Relaxed structures from a DFT study of a Si dangling bond (backed by three Si, a centre of the Pb family) near the interface of Si4O5N2 on Si(001)

They can include metastable forms and reference structures, such as a clean host or a free molecule. Learned potentials proposed many of the starting structures, and made any amorphous part.

A reaction's end (H7N22O54Si154, charge +1), relaxed in r2SCAN:
237
Lattice="11.5491 0 0 0 11.5491 0 -0.5436 -0.5228 28.8671" pbc="T T T"
O 10.911 7.295 0.166
O 0.396 11.349 0.3
O 3.304 11.323 0.325
Si 10.301 11.419 0.494
Si 2.194 3.556 0.649
Si 9.296 3.845 0.566
O 5.149 6.023 0.589
Si 4.572 7.535 0.649
Si 4.947 11.253 0.621
Si 5.194 3.282 0.821
Si 9.465 7.448 1.003
Si 2.271 7.586 1.008
Si 1.845 11.349 1.118
Si 9.559 1.789 1.807
O 5.551 8.069 1.84
Si 5.47 5.234 2.032
Si 1.79 5.525 2.017
Si 9.55 9.58 1.957
Si 5.485 1.456 2.133
Si 1.835 1.826 2.229
Si 9.376 5.515 2.227
Si 5.532 9.661 2.284
Si 1.816 9.418 2.375
Si 7.582 1.719 3.258
Si 11.35 1.858 3.407
Si 7.387 5.602 3.413
Si 11.401 5.557 3.423
Si 7.615 9.65 3.386
Si 3.646 5.558 3.5
Si 11.335 9.453 3.51
Si 3.695 1.723 3.626
Si 3.686 9.562 3.736
Si 7.493 3.647 4.729
Si 7.495 7.607 4.7
Si 7.579 -0.068 4.814
Si 11.351 7.495 4.809
Si 11.359 11.446 4.777
Si 3.696 3.685 4.91
Si 11.374 3.702 4.854
Si 3.695 7.508 4.87
Si 3.638 11.445 5.046
Si 9.402 7.529 6.134
Si 9.473 -0.107 6.187
Si 1.741 3.681 6.23
Si 5.641 3.67 6.21
Si 9.41 3.699 6.157
Si 1.732 7.531 6.182
Si 5.639 7.552 6.181
Si 1.663 11.434 6.247
Si 5.654 11.425 6.215
Si 5.647 5.621 7.549
Si 9.412 5.625 7.537
Si 1.705 9.472 7.528
Si 5.614 9.479 7.545
Si 9.438 9.478 7.504
Si 1.72 1.78 7.606
Si 5.622 1.766 7.587
Si 9.45 1.793 7.564
Si 1.74 5.624 7.572
Si 3.675 1.753 8.913
Si 7.532 1.759 8.937
Si 3.695 5.63 8.908
Si 11.348 5.629 8.918
Si 3.646 9.495 8.861
Si 7.534 9.492 8.905
Si 11.353 9.485 8.895
Si 11.359 1.779 8.95
Si 7.53 5.623 8.954
Si 3.658 7.594 10.243
Si -0.182 -0.161 10.301
Si 3.659 -0.169 10.272
Si 7.519 -0.155 10.315
Si -0.182 3.695 10.288
Si 3.682 3.675 10.255
Si 7.517 3.671 10.285
Si -0.181 7.586 10.262
Si 7.528 7.584 10.273
Si 9.438 3.642 11.622
Si 1.765 3.67 11.623
Si 5.585 3.68 11.637
Si 1.744 7.556 11.638
Si 9.462 7.604 11.623
Si 5.58 7.655 11.599
Si 1.76 -0.171 11.667
Si 5.56 -0.159 11.656
Si 9.451 -0.152 11.676
Si 9.473 5.615 12.842
Si 5.535 5.695 12.846
Si 5.554 1.746 13.031
Si 1.746 1.754 13.037
Si 1.748 5.593 12.959
Si 9.442 1.753 13.067
Si 1.799 9.466 13.058
Si 5.621 9.522 13.096
Si 9.433 9.499 13.063
Si 7.51 5.776 14.047
Si -0.22 5.45 14.246
Si 3.688 5.689 14.3
Si -0.159 1.741 14.436
Si 7.475 1.725 14.392
Si 3.64 1.836 14.439
Si -0.155 9.414 14.369
Si 3.709 9.438 14.496
Si 7.552 9.617 14.514
Si 7.32 3.861 15.291
Si -0.143 7.378 15.526
Si 7.523 7.547 15.598
Si -0.203 -0.232 15.807
Si 3.743 -0.12 15.812
Si -0.273 3.631 15.842
Si 3.595 3.837 15.752
Si 3.736 7.479 15.876
Si 7.618 -0.024 16.052
Si 9.057 3.866 16.756
Si 5.617 4.442 16.808
Si 9.478 7.09 16.788
Si 1.671 6.92 16.921
Si 1.748 -0.21 17.001
Si 5.779 6.797 16.961
Si 1.676 4.424 17.071
Si 5.6 -0.063 17.337
N 9.286 5.432 17.417
Si 9.662 -0.044 17.488
H 3.221 1.586 17.562
H 3.079 2.285 17.799
O 8.306 2.764 17.788
O 1.361 7.884 18.224
O 5.363 10.084 18.215
O 6.024 3.929 18.349
N 9.774 7.634 18.425
O 10.23 1.119 18.524
N 5.686 1.311 18.453
O 6.279 6.97 18.517
O 9.467 10.229 18.467
Si 6.909 2.59 18.621
O 1.936 3.774 18.57
Si 9.697 6.004 18.959
Si 1.853 -0.064 19.39
Si 9.379 8.932 19.435
O 11.129 5.436 19.464
N 3.565 -0.112 19.604
O 3.411 8.658 19.573
Si 4.431 9.923 19.564
Si 1.803 8.37 19.7
Si 4.548 1.314 19.802
N 1.05 1.485 19.891
Si 7.13 7.055 19.901
Si 10.863 1.325 20.024
Si 1.919 3.053 20.036
N 7.792 8.661 20.022
O 7.409 2.325 20.126
N 8.479 5.918 20.13
N 1.184 9.992 20.07
N 3.481 2.524 20.563
O 1.352 7.092 20.672
O 7.555 -0.304 20.809
Si 0.433 5.695 20.83
O 10.367 9.031 20.772
O 5.409 9.704 20.826
O 10.612 0.001 20.903
O 10.159 2.506 20.887
H 6.131 6.828 20.944
O 1.312 4.283 20.995
Si 7.016 9.742 21.085
Si 7.052 1.183 21.248
Si -0.11 10.197 21.199
N 5.367 1.161 21.353
Si 9.007 5.645 21.741
N 10.742 5.873 22.035
H 2.891 0.536 22.082
Si 3.878 1.621 22.083
O 8.625 4.15 22.223
Si 9.264 2.672 22.264
O 8.013 1.644 22.461
O 8.089 6.698 22.556
O 7.322 9.274 22.615
O 0.535 10.383 22.679
Si 7.226 7.818 23.33
O 5.638 7.436 23.368
O 3.946 2.055 23.649
O 10.197 2.449 23.552
Si 10.956 6.166 23.728
H 1.207 4.686 23.764
O 10.801 7.751 24.074
Si 1.01 10.898 24.176
H 7.073 4.376 24.343
N 0.858 5.463 24.31
O 3.225 8.1 24.336
O 2.521 -0.064 24.364
O 9.638 5.538 24.456
O 0.063 0.566 24.638
Si 4.704 7.518 24.69
Si 3.583 1.044 24.921
Si 10.49 1.679 24.943
N 7.835 7.751 24.928
N 0.877 9.491 25.13
N 7.104 4.955 25.17
Si 8.38 6.086 25.325
Si 10.903 8.762 25.348
O 4.918 0.279 25.42
O 4.596 6.033 25.373
O 9.789 9.925 25.426
Si 2.196 8.508 25.545
O 9.206 0.932 25.59
N 5.377 8.625 25.823
O 10.996 2.803 25.974
Si 1.347 5.554 25.967
Si 7.058 8.837 26.041
N 7.272 10.559 26.023
O 3.026 1.954 26.135
Si 5.727 5.15 26.167
O 1.806 7.082 26.213
Si 8.9 11.027 26.236
O 2.474 4.473 26.395
Si 5.934 -0.074 26.655
O 10.875 7.922 26.724
O 2.957 9.386 26.657
N 5.093 3.676 26.793
N 8.867 6.157 26.948
Si 3.4 3.291 27.014
N 0.004 5.263 27.013
Si 4.452 9.107 27.174
O 6.494 1.304 27.301
Si -0.397 3.624 27.35
O 6.288 6.04 27.416
Si 10.456 6.517 27.429
O 7.453 8.386 27.558
O 9.229 11.024 27.829
Si 6.079 2.758 27.924
N 5.099 10.545 27.881
Si 7.621 6.799 27.95
O 0.721 2.832 28.196
O 4.375 7.895 28.223
O 9.89 3.6 28.326
O 7.429 3.456 28.477
H 1.206 7.312 28.522
N 3.188 2.987 28.729

A reaction's end (H7N22O54Si154, charge +1), relaxed in HSE06:
237
Lattice="11.5491 0 0 0 11.5491 0 -0.5436 -0.5228 28.8671" pbc="T T T"
O 10.913 7.28 0.165
O 3.299 11.318 0.343
O 0.39 11.35 0.324
Si 10.299 11.417 0.516
Si 9.297 3.831 0.573
O 5.152 6.027 0.613
Si 4.938 11.244 0.635
Si 2.193 3.562 0.664
Si 4.571 7.534 0.677
Si 5.181 3.288 0.832
Si 9.471 7.441 1.001
Si 2.271 7.579 1.036
Si 1.842 11.348 1.133
Si 9.562 1.786 1.825
O 5.545 8.069 1.867
Si 1.793 5.52 2.04
Si 9.552 9.573 1.965
Si 5.478 1.456 2.136
Si 5.465 5.234 2.05
Si 1.839 1.827 2.239
Si 9.377 5.51 2.228
Si 5.527 9.66 2.3
Si 1.812 9.419 2.389
Si 7.579 1.717 3.263
Si 11.353 1.858 3.417
Si 7.39 5.598 3.421
Si 11.398 5.553 3.433
Si 7.616 9.648 3.39
Si 3.645 5.558 3.516
Si 11.333 9.451 3.52
Si 3.696 1.722 3.635
Si 3.681 9.565 3.748
Si 7.493 3.642 4.734
Si 7.495 7.606 4.701
Si 7.579 -0.069 4.815
Si 11.349 7.493 4.813
Si 11.358 11.446 4.782
Si 3.697 3.682 4.919
Si 11.374 3.7 4.864
Si 3.692 7.511 4.876
Si 3.635 11.448 5.055
Si 9.4 7.528 6.133
Si 9.473 -0.108 6.188
Si 1.742 3.68 6.236
Si 5.642 3.667 6.215
Si 9.408 3.696 6.161
Si 1.728 7.53 6.184
Si 5.637 7.551 6.177
Si 5.655 11.423 6.214
Si 1.659 11.434 6.251
Si 5.644 5.624 7.544
Si 9.412 5.627 7.534
Si 1.701 9.473 7.526
Si 5.611 9.478 7.537
Si 9.438 9.476 7.5
Si 1.719 1.778 7.609
Si 5.623 1.761 7.587
Si 9.449 1.79 7.566
Si 1.739 5.626 7.574
Si 3.677 1.747 8.911
Si 7.532 1.756 8.937
Si 3.694 5.633 8.905
Si 7.527 5.631 8.941
Si 11.347 5.633 8.916
Si 3.643 9.494 8.854
Si 7.529 9.488 8.891
Si 11.351 9.485 8.892
Si 11.359 1.777 8.951
Si 3.685 3.675 10.244
Si 3.656 7.599 10.237
Si -0.18 -0.164 10.3
Si 3.659 -0.175 10.269
Si 7.515 -0.167 10.305
Si -0.181 3.696 10.279
Si 7.512 3.682 10.263
Si -0.18 7.589 10.259
Si 7.52 7.588 10.263
Si 9.43 3.645 11.597
Si 1.768 3.657 11.61
Si 5.592 3.689 11.619
Si 1.744 7.565 11.636
Si 9.451 7.624 11.605
Si 5.574 7.675 11.593
Si 1.762 -0.184 11.667
Si 5.561 -0.162 11.651
Si 9.446 -0.174 11.662
Si 9.454 5.628 12.801
Si 5.53 5.708 12.823
Si 1.767 5.586 12.931
Si 1.75 1.75 13.023
Si 5.558 1.76 13
Si 9.403 1.75 13.018
Si 1.803 9.457 13.072
Si 5.62 9.529 13.105
Si 9.446 9.491 13.077
Si 7.505 5.798 14.02
Si -0.221 5.474 14.182
Si 3.694 5.698 14.294
Si -0.199 1.604 14.361
Si 7.464 1.72 14.381
Si 3.664 1.786 14.416
Si -0.146 9.4 14.398
Si 3.714 9.477 14.513
Si 7.556 9.636 14.518
Si 7.264 3.877 15.24
Si -0.124 7.339 15.541
Si 10.994 3.555 15.565
Si 7.542 7.55 15.581
Si 3.66 3.801 15.689
Si -0.19 -0.265 15.821
Si 3.723 -0.097 15.825
Si 3.771 7.498 15.858
Si 7.611 -0.006 16.069
H 0.555 3.86 16.715
Si 8.949 3.879 16.744
Si 5.619 4.471 16.799
Si 9.485 7.067 16.784
Si 1.728 6.965 16.933
Si 1.736 0.214 17.026
H 1.705 1.713 16.995
Si 5.803 6.815 16.954
Si 2.018 4.521 17.198
Si 5.562 -0.031 17.325
N 9.308 5.406 17.421
Si 9.673 -0.034 17.485
O 8.259 2.745 17.756
O 1.383 7.903 18.226
O 5.344 10.12 18.209
O 6.024 3.951 18.331
N 5.624 1.35 18.441
N 9.763 7.625 18.412
O 9.475 10.227 18.445
O 10.246 1.124 18.53
O 6.309 6.977 18.504
Si 6.87 2.592 18.612
O 2.136 3.754 18.613
Si 9.705 6.001 18.962
Si 1.848 -0.031 19.367
Si 9.39 8.938 19.421
O 11.145 5.452 19.464
N 3.558 -0.095 19.622
O 3.42 8.676 19.579
Si 4.428 9.95 19.565
Si 1.813 8.401 19.703
Si 4.541 1.318 19.826
N 1.054 1.525 19.935
Si 7.15 7.066 19.896
Si 10.875 1.341 20.035
N 7.808 8.668 20.019
O 7.397 2.312 20.101
Si 1.955 3.051 20.088
N 8.491 5.924 20.132
N 1.195 10.014 20.058
N 3.497 2.514 20.627
O 1.357 7.116 20.665
O 10.387 9.043 20.744
O 7.572 -0.304 20.816
Si 0.443 5.721 20.831
O 5.423 9.716 20.809
O 10.629 0.009 20.9
O 10.151 2.506 20.899
H 6.138 6.838 20.93
O 1.327 4.313 20.983
Si 7.024 9.745 21.081
Si 7.06 1.181 21.24
Si -0.093 10.208 21.187
N 5.383 1.146 21.357
Si 9.014 5.654 21.748
N 10.749 5.892 22.035
H 2.94 0.483 22.111
Si 3.903 1.586 22.114
O 8.64 4.158 22.223
Si 9.264 2.676 22.274
O 8.006 1.661 22.451
O 8.08 6.701 22.55
O 7.313 9.267 22.608
O 0.543 10.377 22.673
Si 7.217 7.817 23.329
O 5.631 7.437 23.374
O 10.178 2.44 23.571
O 3.967 2.033 23.673
Si 10.954 6.173 23.733
H 1.214 4.702 23.755
O 10.797 7.752 24.09
Si 1.007 10.889 24.174
N 0.848 5.46 24.314
O 3.228 8.087 24.349
O 2.507 -0.056 24.377
H 7.076 4.369 24.353
O 9.628 5.546 24.441
O 0.046 0.547 24.627
Si 4.707 7.511 24.702
Si 3.583 1.032 24.941
N 7.823 7.749 24.927
Si 10.484 1.661 24.953
N 0.881 9.482 25.13
N 7.108 4.952 25.176
Si 8.377 6.09 25.321
O 4.905 0.25 25.441
O 4.609 6.026 25.379
Si 10.909 8.757 25.365
O 9.787 9.909 25.464
O 9.207 0.914 25.607
Si 2.196 8.494 25.553
N 5.373 8.615 25.84
O 11.002 2.773 25.99
Si 1.342 5.542 25.969
Si 7.053 8.831 26.049
N 7.268 10.551 26.044
O 3.038 1.952 26.149
Si 5.736 5.144 26.177
O 1.803 7.068 26.215
Si 8.897 11.015 26.264
O 2.471 4.464 26.39
Si 5.923 -0.089 26.673
O 10.895 7.909 26.733
O 2.955 9.363 26.67
N 5.096 3.676 26.806
N 8.874 6.162 26.94
Si 3.402 3.293 27.022
N -0.002 5.247 27.01
Si 4.448 9.093 27.192
O 6.466 1.294 27.315
Si -0.403 3.61 27.357
O 6.302 6.029 27.426
Si 10.461 6.507 27.43
O 7.454 8.377 27.56
Si 6.067 2.75 27.94
Si 7.632 6.793 27.947
N 5.092 10.53 27.898
O 9.221 11.022 27.855
O 0.708 2.838 28.223
O 9.873 3.587 28.317
O 4.371 7.893 28.251
O 7.42 3.425 28.504
H 1.212 7.286 28.545
N 3.182 2.999 28.736

A reaction's end (H7N22O54Si154, charge +1), relaxed in HSE06:
237
Lattice="11.5491 0 0 0 11.5491 0 -0.5436 -0.5228 28.8671" pbc="T T T"
O 10.927 7.284 0.167
O 3.312 11.321 0.345
O 0.404 11.354 0.328
Si 10.313 11.419 0.521
Si 9.311 3.833 0.578
O 5.164 6.032 0.616
Si 4.952 11.25 0.635
Si 2.209 3.564 0.667
Si 4.585 7.54 0.68
Si 5.195 3.292 0.834
Si 9.486 7.445 1.005
Si 2.285 7.585 1.042
Si 1.856 11.352 1.138
Si 9.577 1.789 1.831
O 5.562 8.075 1.866
Si 1.809 5.524 2.045
Si 9.567 9.576 1.972
Si 5.492 1.461 2.14
Si 5.479 5.239 2.053
Si 1.854 1.831 2.244
Si 9.392 5.514 2.232
Si 5.543 9.667 2.302
Si 1.828 9.424 2.396
Si 7.593 1.722 3.268
Si 11.368 1.862 3.423
Si 7.404 5.603 3.425
Si 11.413 5.559 3.438
Si 7.63 9.653 3.397
Si 3.661 5.564 3.523
Si 11.348 9.455 3.527
Si 3.711 1.727 3.642
Si 3.699 9.57 3.753
Si 7.508 3.648 4.74
Si 7.51 7.611 4.709
Si 7.594 -0.064 4.823
Si 11.364 7.498 4.822
Si 11.373 11.451 4.79
Si 3.712 3.688 4.925
Si 11.388 3.705 4.87
Si 3.709 7.517 4.885
Si 3.652 11.452 5.063
Si 9.415 7.534 6.142
Si 9.487 -0.102 6.196
Si 1.757 3.687 6.242
Si 5.657 3.674 6.222
Si 9.422 3.703 6.168
Si 1.744 7.536 6.193
Si 5.654 7.559 6.19
Si 5.671 11.429 6.225
Si 1.676 -0.11 6.259
Si 9.425 5.632 7.545
Si 1.718 9.479 7.537
Si 9.453 9.483 7.511
Si 1.733 1.785 7.615
Si 5.639 1.769 7.596
Si 9.463 1.796 7.574
Si 1.755 5.632 7.582
Si 5.661 5.629 7.555
Si 5.63 9.486 7.554
Si 3.691 1.758 8.919
Si 7.547 1.764 8.947
Si 3.71 5.639 8.915
Si 11.362 5.638 8.925
Si 3.659 9.501 8.867
Si 7.549 9.496 8.912
Si 11.365 9.491 8.901
Si 11.374 1.786 8.959
Si 7.542 5.634 8.956
Si 3.672 7.604 10.249
Si -0.167 -0.155 10.307
Si 3.671 -0.162 10.279
Si 7.533 -0.153 10.323
Si -0.167 3.703 10.291
Si 3.698 3.683 10.255
Si 7.531 3.684 10.281
Si -0.166 7.594 10.268
Si 7.54 7.59 10.281
Si 1.782 3.675 11.624
Si 5.604 3.692 11.631
Si 9.45 3.651 11.618
Si 1.758 7.568 11.643
Si 9.473 7.611 11.625
Si 5.59 7.671 11.608
Si 1.773 -0.165 11.676
Si 5.572 -0.153 11.662
Si 9.468 -0.15 11.681
Si 9.491 5.621 12.84
Si 5.551 5.705 12.841
Si 1.754 1.767 13.038
Si 5.573 1.764 13.019
Si 1.772 5.6 12.953
Si 9.444 1.765 13.054
Si 1.814 9.471 13.067
Si 5.626 9.534 13.112
Si 9.449 9.498 13.069
Si 7.526 5.785 14.036
Si -0.194 5.453 14.235
Si 3.708 5.697 14.296
Si -0.168 1.734 14.424
Si 7.487 1.736 14.386
Si 3.667 1.851 14.425
Si -0.143 9.405 14.377
Si 3.715 9.461 14.521
Si 7.564 9.628 14.517
Si 7.338 3.873 15.282
Si -0.12 7.364 15.535
Si 7.54 7.55 15.587
Si 3.626 3.843 15.741
Si -0.229 -0.238 15.778
Si 3.764 -0.072 15.797
Si -0.261 3.642 15.832
Si 3.757 7.479 15.876
Si 7.621 -0.007 16.052
H 1.401 1.684 16.7
Si 9.067 3.871 16.753
Si 5.64 4.457 16.799
Si 9.489 7.083 16.779
Si 1.702 6.909 16.927
Si 1.746 -0.083 17.012
Si 5.802 6.806 16.957
Si 1.717 4.408 17.059
Si 5.59 -0.029 17.327
H 1.71 1.667 17.442
N 9.3 5.433 17.421
Si 9.666 -0.035 17.486
O 8.308 2.759 17.77
O 1.4 7.884 18.223
O 5.363 10.122 18.209
O 6.047 3.951 18.341
N 5.653 1.353 18.433
N 9.772 7.641 18.411
O 10.264 1.116 18.526
O 1.991 3.635 18.505
O 6.306 6.983 18.51
O 9.478 10.237 18.46
Si 6.911 2.603 18.607
Si 9.707 6.018 18.956
Si 1.865 -0.058 19.429
Si 9.391 8.939 19.425
O 11.143 5.462 19.46
N 3.573 -0.095 19.602
O 3.433 8.678 19.573
Si 4.448 9.944 19.561
Si 1.83 8.374 19.697
Si 4.557 1.331 19.803
N 1.061 1.478 19.919
Si 7.151 7.068 19.897
Si 10.874 1.314 20.037
Si 1.943 3.044 20.025
N 7.809 8.674 20.023
O 7.418 2.308 20.102
N 8.499 5.935 20.134
N 1.206 9.992 20.07
N 3.491 2.522 20.574
O 1.376 7.102 20.669
O 7.569 -0.3 20.829
Si 0.45 5.713 20.82
O 10.392 9.027 20.75
O 5.427 9.721 20.817
O 10.629 -0.014 20.903
O 10.171 2.485 20.906
O 1.339 4.303 20.936
H 6.146 6.842 20.938
Si 7.029 9.746 21.09
Si 7.062 1.189 21.242
Si -0.092 10.186 21.199
N 5.38 1.169 21.342
Si 9.028 5.656 21.744
N 10.766 5.884 22.034
H 2.918 0.519 22.082
Si 3.895 1.612 22.087
O 8.658 4.157 22.213
Si 9.273 2.673 22.276
O 8.007 1.666 22.456
O 8.097 6.699 22.555
O 7.322 9.266 22.614
O 0.554 10.372 22.675
Si 7.23 7.813 23.333
O 5.644 7.434 23.376
O 3.966 2.041 23.65
O 10.185 2.438 23.574
Si 10.969 6.172 23.732
H 1.22 4.692 23.765
O 10.814 7.752 24.087
Si 1.021 10.891 24.176
N 0.863 5.459 24.316
O 3.241 8.087 24.349
O 2.523 -0.052 24.363
H 7.089 4.371 24.356
O 9.642 5.547 24.442
O 0.06 0.55 24.625
Si 4.72 7.511 24.704
Si 3.597 1.04 24.927
N 7.836 7.75 24.929
Si 10.497 1.662 24.957
N 0.895 9.484 25.131
N 7.122 4.954 25.178
Si 8.391 6.091 25.324
O 4.922 0.262 25.428
O 4.622 6.028 25.383
Si 10.922 8.757 25.364
O 9.801 9.909 25.464
O 9.223 0.913 25.613
Si 2.21 8.495 25.553
N 5.385 8.618 25.84
O 11.017 2.775 25.991
Si 1.355 5.543 25.972
N 7.281 10.554 26.043
O 3.053 1.959 26.136
Si 7.065 8.833 26.051
Si 5.75 5.146 26.18
O 1.815 7.07 26.215
Si 8.91 11.014 26.268
O 2.484 4.466 26.392
Si 5.934 -0.084 26.668
O 10.908 7.909 26.731
O 2.967 9.366 26.668
N 5.11 3.678 26.807
N 8.888 6.164 26.942
Si 3.416 3.294 27.022
N 0.011 5.248 27.013
Si 4.461 9.098 27.192
O 6.479 1.298 27.311
Si -0.39 3.611 27.361
O 6.316 6.031 27.428
Si 10.475 6.508 27.433
O 7.467 8.379 27.561
Si 6.081 2.752 27.942
N 5.102 10.538 27.894
O 9.235 11.018 27.858
Si 7.646 6.796 27.951
O 0.722 2.839 28.227
O 9.886 3.587 28.318
O 4.384 7.897 28.251
O 7.434 3.425 28.507
H 1.225 7.292 28.55
N 3.196 2.998 28.735
